Relaxed point defects in HfRe2 (P63/mmc)

Each is one defect in a periodic cell, named by the atoms that it adds and removes. Nearby atoms may have rearranged, and its site needn't be the most stable one. Unless it was free, the lattice is the bulk crystal's, which may come from another functional.

One interstitial O atom (Hf4ORe8), relaxed in r2SCAN with the lattice free:
13
Lattice="2.5766 -4.6136 0.0395 -7.8605 4.5383 -0.079 -0.0622 0.0358 -8.6509" pbc="T T T"
Hf -2.918 -1.377 -8.172
O -1.221 -2.357 -7.657
Re 1.216 -3.764 -6.423
Re 0.034 -1.483 -6.364
Re -3.927 0.733 -6.403
Hf -2.665 -1.523 -4.797
Re -5.292 -0.007 -4.292
Hf -0.028 -3.046 -3.772
Re -3.94 -0.787 -2.157
Re -1.387 -0.741 -2.159
Re -5.28 1.593 -2.198
Hf -0.066 -3.024 -0.597
Re 2.475 -4.491 -0.006
